Relaxed structures from a DFT study of AlF3 adsorbed on Al/Ni-terminated NiAl(110)

They can include metastable forms and reference structures, such as a clean host or a free molecule. Learned potentials proposed many of the starting structures, and made any amorphous part.

A slab (Al33F3Ni32), relaxed in rev-vdW-DF2 with the first 32 atoms held:
68
Lattice="9.9787 0 0 -3.3262 9.408 0 0 0 22.5" pbc="T T F"
Ni 0 0 6
Al 2.495 0 6
Ni 4.989 0 6
Al 7.484 0 6
Al -0.832 2.352 6
Ni 1.663 2.352 6
Al 4.158 2.352 6
Ni 6.652 2.352 6
Ni -1.663 4.704 6
Al 0.832 4.704 6
Ni 3.326 4.704 6
Al 5.821 4.704 6
Al -2.495 7.056 6
Ni 0 7.056 6
Al 2.495 7.056 6
Ni 4.989 7.056 6
Al 0.832 1.176 8.037
Ni 3.326 1.176 8.037
Al 5.821 1.176 8.037
Ni 8.316 1.176 8.037
Ni 0 3.528 8.037
Al 2.495 3.528 8.037
Ni 4.989 3.528 8.037
Al 7.484 3.528 8.037
Al -0.832 5.88 8.037
Ni 1.663 5.88 8.037
Al 4.158 5.88 8.037
Ni 6.653 5.88 8.037
Ni -1.663 8.232 8.037
Al 0.832 8.232 8.037
Ni 3.326 8.232 8.037
Al 5.821 8.232 8.037
Al 2.489 0.006 10.05
Ni 6.664 2.344 10.034
Al -0.821 2.366 10.045
Al 4.159 2.356 10.042
Ni -1.665 4.712 10.026
Al 0.835 4.715 10.043
Ni 3.329 4.702 10.024
Al 5.817 4.702 10.042
Al 2.485 7.049 10.043
Ni -0.004 7.059 10.021
Al 7.476 7.059 10.05
Ni 1.655 9.407 10.026
Al 4.148 9.394 10.045
Ni 9.965 0.01 10.116
Ni 1.652 2.349 10.061
Ni 4.988 7.067 10.061
Ni 8.264 1.212 11.944
Ni -1.668 8.235 11.94
Ni 3.341 1.193 11.958
Ni 4.987 3.53 11.963
Ni 0.007 3.576 11.951
Ni 1.65 5.889 11.975
Ni 6.642 5.861 11.958
Ni 3.284 8.21 11.951
Al 5.818 1.177 12.163
Al 2.501 3.548 12.158
Al 7.482 3.53 12.163
Al -0.846 5.898 12.166
Al 4.141 5.867 12.158
Al 0.81 8.24 12.166
Al 0.87 1.206 12.298
Al 5.806 8.185 12.298
Al 8.737 0.877 14.206
F 0.53 1.24 14.183
F 5.659 8.494 14.183
F 8.024 1.381 15.613

A slab (Al33F3Ni32), relaxed in rev-vdW-DF2 with the first 32 atoms held:
68
Lattice="9.9787 0 0 -3.3262 9.408 0 0 0 22.5" pbc="T T F"
Ni 0 0 6
Al 2.495 0 6
Ni 4.989 0 6
Al 7.484 0 6
Al -0.832 2.352 6
Ni 1.663 2.352 6
Al 4.158 2.352 6
Ni 6.652 2.352 6
Ni -1.663 4.704 6
Al 0.832 4.704 6
Ni 3.326 4.704 6
Al 5.821 4.704 6
Al -2.495 7.056 6
Ni 0 7.056 6
Al 2.495 7.056 6
Ni 4.989 7.056 6
Al 0.832 1.176 8.037
Ni 3.326 1.176 8.037
Al 5.821 1.176 8.037
Ni 8.316 1.176 8.037
Ni 0 3.528 8.037
Al 2.495 3.528 8.037
Ni 4.989 3.528 8.037
Al 7.484 3.528 8.037
Al -0.832 5.88 8.037
Ni 1.663 5.88 8.037
Al 4.158 5.88 8.037
Ni 6.653 5.88 8.037
Ni -1.663 8.232 8.037
Al 0.832 8.232 8.037
Ni 3.326 8.232 8.037
Al 5.821 8.232 8.037
Al 0.846 4.724 10.027
Ni 3.339 4.703 10.027
Ni 4.988 7.045 10.032
Ni -0.005 7.068 10.027
Ni 1.653 9.403 10.032
Al 4.137 9.379 10.014
Ni -0.007 0.019 10.055
Al 2.487 0.006 10.053
Ni 1.656 2.346 10.061
Al -0.825 2.362 10.062
Al 4.16 2.353 10.052
Ni 6.673 2.352 10.055
Al 5.83 4.699 10.053
Ni 8.312 4.696 10.061
Al -2.495 7.059 10.052
Al 2.491 7.051 10.051
Ni 8.28 1.126 11.916
Ni 0.046 3.593 11.916
Ni 3.315 1.174 11.973
Ni 5.012 3.533 11.967
Ni 1.666 5.885 11.974
Ni 6.654 5.869 11.973
Ni 3.31 8.209 11.967
Ni -1.666 8.255 11.968
Al 5.814 1.174 12.137
Al 5.822 8.225 12.137
Al 2.521 3.54 12.155
Al -0.829 5.909 12.155
Al 4.163 5.873 12.175
Al 0.824 8.235 12.175
Al 0.833 1.193 12.36
Al 7.499 3.535 12.36
F 0.389 1.492 14.238
Al 8.564 1.53 14.192
F 7.93 3.219 14.237
F 8.01 0.749 15.546

A slab (Al33F3Ni32), relaxed in rev-vdW-DF2 with the first 32 atoms held:
68
Lattice="9.9787 0 0 -3.3262 9.408 0 0 0 22.5" pbc="T T F"
Ni 0 0 6
Al 2.495 0 6
Ni 4.989 0 6
Al 7.484 0 6
Al -0.832 2.352 6
Ni 1.663 2.352 6
Al 4.158 2.352 6
Ni 6.652 2.352 6
Ni -1.663 4.704 6
Al 0.832 4.704 6
Ni 3.326 4.704 6
Al 5.821 4.704 6
Al -2.495 7.056 6
Ni 0 7.056 6
Al 2.495 7.056 6
Ni 4.989 7.056 6
Al 0.832 1.176 8.037
Ni 3.326 1.176 8.037
Al 5.821 1.176 8.037
Ni 8.316 1.176 8.037
Ni 0 3.528 8.037
Al 2.495 3.528 8.037
Ni 4.989 3.528 8.037
Al 7.484 3.528 8.037
Al -0.832 5.88 8.037
Ni 1.663 5.88 8.037
Al 4.158 5.88 8.037
Ni 6.653 5.88 8.037
Ni -1.663 8.232 8.037
Al 0.832 8.232 8.037
Ni 3.326 8.232 8.037
Al 5.821 8.232 8.037
Al 2.487 0.003 10.05
Ni 4.985 0.004 10.021
Al 9.138 2.338 10.045
Al 4.153 2.358 10.049
Ni 6.644 2.351 10.027
Ni -1.652 4.696 10.034
Al 0.841 4.718 10.044
Al 5.822 4.708 10.042
Ni -0.002 7.065 10.026
Al 2.498 7.067 10.043
Ni 4.992 7.054 10.024
Al 7.48 7.054 10.042
Al 4.148 9.401 10.043
Ni -0.001 0.011 10.061
Ni 1.649 2.362 10.115
Ni 3.315 4.701 10.06
Ni 3.322 1.18 11.94
Ni -0.05 3.564 11.944
Ni 8.273 1.154 11.951
Ni 5.003 3.544 11.959
Ni 1.67 5.927 11.95
Ni 6.65 5.882 11.963
Ni -1.674 8.213 11.958
Ni 3.313 8.241 11.975
Al 5.8 1.184 12.167
Al 7.482 3.53 12.163
Al -0.834 5.882 12.162
Al 4.164 5.9 12.158
Al 0.817 8.25 12.166
Al 5.804 8.219 12.158
Al 0.816 1.131 12.298
Al 2.533 3.558 12.299
F 0.667 1.44 14.185
Al 0.418 3.232 14.206
F 2.19 3.596 14.184
F -0.296 3.738 15.612

A slab (Al33F3Ni32), relaxed in rev-vdW-DF2 with the first 32 atoms held:
68
Lattice="9.9787 0 0 -3.3262 9.408 0 0 0 22.5" pbc="T T F"
Ni 0 0 6
Al 2.495 0 6
Ni 4.989 0 6
Al 7.484 0 6
Al -0.832 2.352 6
Ni 1.663 2.352 6
Al 4.158 2.352 6
Ni 6.652 2.352 6
Ni -1.663 4.704 6
Al 0.832 4.704 6
Ni 3.326 4.704 6
Al 5.821 4.704 6
Al -2.495 7.056 6
Ni 0 7.056 6
Al 2.495 7.056 6
Ni 4.989 7.056 6
Al 0.832 1.176 8.037
Ni 3.326 1.176 8.037
Al 5.821 1.176 8.037
Ni 8.316 1.176 8.037
Ni 0 3.528 8.037
Al 2.495 3.528 8.037
Ni 4.989 3.528 8.037
Al 7.484 3.528 8.037
Al -0.832 5.88 8.037
Ni 1.663 5.88 8.037
Al 4.158 5.88 8.037
Ni 6.653 5.88 8.037
Ni -1.663 8.232 8.037
Al 0.832 8.232 8.037
Ni 3.326 8.232 8.037
Al 5.821 8.232 8.037
Al 2.509 0.02 10.027
Ni 6.652 2.341 10.032
Ni 1.658 2.364 10.027
Ni 3.316 4.699 10.032
Al 5.801 4.675 10.015
Ni 1.676 9.407 10.027
Al 4.154 2.347 10.051
Al -0.832 2.355 10.052
Ni -1.67 4.723 10.055
Al 0.824 4.71 10.053
Ni -0.007 7.05 10.061
Al -2.488 7.066 10.062
Al 2.497 7.057 10.053
Ni 5.01 7.056 10.055
Al 4.167 9.402 10.053
Ni 6.649 9.4 10.061
Ni 6.618 5.832 11.916
Ni -1.618 8.296 11.917
Ni 3.329 1.18 11.974
Ni 8.317 1.165 11.973
Ni 4.973 3.506 11.967
Ni -0.003 3.551 11.968
Ni 1.651 5.878 11.973
Ni 3.349 8.237 11.968
Al 7.484 3.521 12.137
Al 4.151 5.878 12.137
Al 0.834 1.205 12.155
Al 5.826 1.17 12.175
Al 2.487 3.531 12.175
Al 0.857 8.244 12.155
Al -0.831 5.897 12.364
Al 5.836 8.239 12.362
F -1.273 6.199 14.242
Al 6.902 6.236 14.194
F 6.268 7.925 14.24
F 6.345 5.453 15.545
